Relaxed surfaces of GaAsZn2Se3Hg (Pmm2)

Miller indices refer to the conventional cell with roughly a = 4.1 Å, b = 8.2 Å, c = 5.8 Å. A slab's termination, or an adsorbate's site, needn't be the most stable one. Unless it was free, the lattice is the bulk crystal's, which may come from another functional.

A (010) slab (2 As, 2 Ga, 2 Hg, 6 Se and 4 Zn atoms), relaxed in r2SCAN+rVV10 with the first 8 atoms held:
16
Lattice="4.0447 0 0 0 5.7795 0 0 0 28.3373" pbc="T T F"
Se 0 1.5 10.919
Zn 2.022 2.937 10.901
Se 2.022 4.037 13.085
Hg 0 5.734 13.085
Se 0 1.5 15.252
Zn 2.022 2.937 15.27
As 2.022 4.409 17.176
Ga 0 5.745 17.176
Se 0 1.399 6.936
Zn 2.022 2.601 7.526
Ga 0 5.776 8.933
As 2.022 4.446 9.013
Se 0 1.534 19.074
Zn 2.022 3.016 19.186
Hg 0 5.34 20.748
Se 2.022 3.904 21.457

A (010) slab (4 As, 4 Ga, 4 Hg, 12 Se and 8 Zn atoms), relaxed in r2SCAN+rVV10:
32
Lattice="4.0447 0 0 0 11.559 0 0 0 30.5039" pbc="T T F"
Se 2.022 9.681 6.877
Hg 0 11.034 7.59
Se 0 7.198 9.065
Zn 2.022 8.604 9.132
Se 0 1.575 9.195
Zn 2.022 2.809 9.729
As 2.022 10.208 11.041
Ga 0 5.908 11.052
Ga 0 11.534 11.215
As 2.022 4.563 11.277
Se 0 7.38 13.049
Zn 2.022 8.816 13.007
Se 0 1.552 13.104
Zn 2.022 3.007 13.135
Hg 0 5.82 15.166
Se 2.022 9.902 15.204
Hg 0 0.04 15.338
Se 2.022 4.123 15.3
Se 0 7.331 17.4
Zn 2.022 8.786 17.369
Se 0 1.601 17.455
Zn 2.022 3.037 17.497
As 2.022 10.343 19.227
Ga 0 5.755 19.289
Ga 0 0.128 19.452
As 2.022 4.429 19.463
Zn 2.022 8.589 20.775
Se 0 7.354 21.309
Se 0 1.419 21.439
Zn 2.022 2.824 21.372
Hg 0 5.254 22.914
Se 2.022 3.902 23.627

A (122) slab (6 As, 6 Ga, 6 Hg, 18 Se and 12 Zn atoms), relaxed in r2SCAN+rVV10 with the first 16 atoms held:
48
Lattice="9.9419 0 0 -3.3598 9.4371 0 0 0 24.6455" pbc="T T F"
Se 0.633 4.839 11.147
Ga 9.922 0.014 11.332
Se 4.163 2.232 11.335
Zn 6.644 2.22 11.321
Hg 3.265 4.737 11.325
As 4.14 9.407 11.409
Se -2.488 7.161 11.456
Zn -0.007 7.179 11.46
Se 7.284 3.667 13.186
Zn 3.353 1.048 13.36
Se 0.872 1.06 13.374
Hg -0.026 3.565 13.364
As 0.849 8.235 13.448
Ga 3.271 8.28 13.371
Se 4.163 5.989 13.495
Zn 6.644 6.007 13.498
Se 7.263 7.227 6.814
As 4.023 2.138 7.144
Se 0.772 4.447 7.078
Se 4.031 9.436 7.251
Hg -0.263 6.731 7.616
Zn 3.076 4.259 7.748
Ga 6.281 2.017 7.847
Zn 6.41 9.234 7.79
Se 3.983 6.017 9.107
Hg 6.631 6.099 9.116
Zn 0.042 3.451 9.178
Ga 3.278 1.175 9.254
Se 7.469 3.49 9.312
As 0.854 1.186 9.41
Se 0.818 8.329 9.435
Zn 3.305 8.365 9.379
Se 3.966 2.504 15.24
As -2.403 7.129 15.44
Se 4.151 9.372 15.396
Hg 6.591 2.468 15.487
Se 0.943 4.826 15.501
Ga 0.03 7.119 15.454
Zn -3.313 9.38 15.477
Zn 3.466 4.887 15.669
Zn -0.253 3.333 16.929
Hg 3.002 0.813 17
Ga 6.388 5.739 17.003
Zn 3.255 7.775 16.997
Se 0.504 1.175 17.546
Se 0.877 8.04 17.547
Se 7.457 3.666 17.689
As 4.171 5.748 17.815

A (100) slab (3 As, 3 Ga, 3 Hg, 9 Se and 6 Zn atoms), relaxed in r2SCAN+rVV10 with the first 8 atoms held:
24
Lattice="5.7795 0 0 0 8.182 0 0 0 24.2518" pbc="T T F"
As 4.409 0 11.115
Zn 2.937 1.907 11.115
Se 4.037 4.091 11.115
Zn 2.937 6.275 11.115
Ga 5.745 0 13.137
Se 1.5 1.924 13.137
Hg 5.734 4.091 13.137
Se 1.5 6.258 13.137
Se 4.011 4.091 6.777
As 4.577 0 6.908
Zn 3.293 1.903 7.538
Zn 3.293 6.279 7.538
Hg 5.628 4.091 8.781
Ga 5.704 0 9.007
Se 1.445 1.963 9.171
Se 1.445 6.219 9.171
As 4.333 0 15.134
Zn 2.874 1.929 15.187
Zn 2.874 6.253 15.187
Se 4.008 4.091 15.256
Ga 0.325 0 16.667
Hg 0.326 4.091 16.726
Se 1.59 1.888 17.348
Se 1.59 6.294 17.348

A (110) slab (3 As, 3 Ga, 3 Hg, 9 Se and 6 Zn atoms), relaxed in r2SCAN+rVV10 with the first 12 atoms held:
24
Lattice="5.7795 0 0 0 9.1271 0 0 0 25.8626" pbc="T T F"
Hg 5.734 3.667 10.696
As 4.409 8.231 10.696
Zn 2.937 0.813 11.541
Se 1.5 5.61 11.656
Se 4.037 2.771 12.509
Ga 5.745 7.335 12.509
Se 1.5 9.06 13.362
Zn 2.937 4.729 13.477
Hg 5.734 1.875 14.322
As 4.409 6.438 14.322
Zn 2.937 8.148 15.167
Se 1.5 3.817 15.282
Se 1.728 7.616 7.968
Hg 5.745 5.902 8.101
Se 3.924 4.398 8.68
Ga 0.452 9.042 9.431
Se 1.656 1.88 9.625
Zn 3.034 6.376 9.856
Se 4.234 0.815 16.226
Ga 5.753 5.585 16.191
Zn 3.452 3.016 16.647
Se 1.346 7.474 16.957
Zn 2.981 6.023 17.674
As 4.664 4.52 18.076
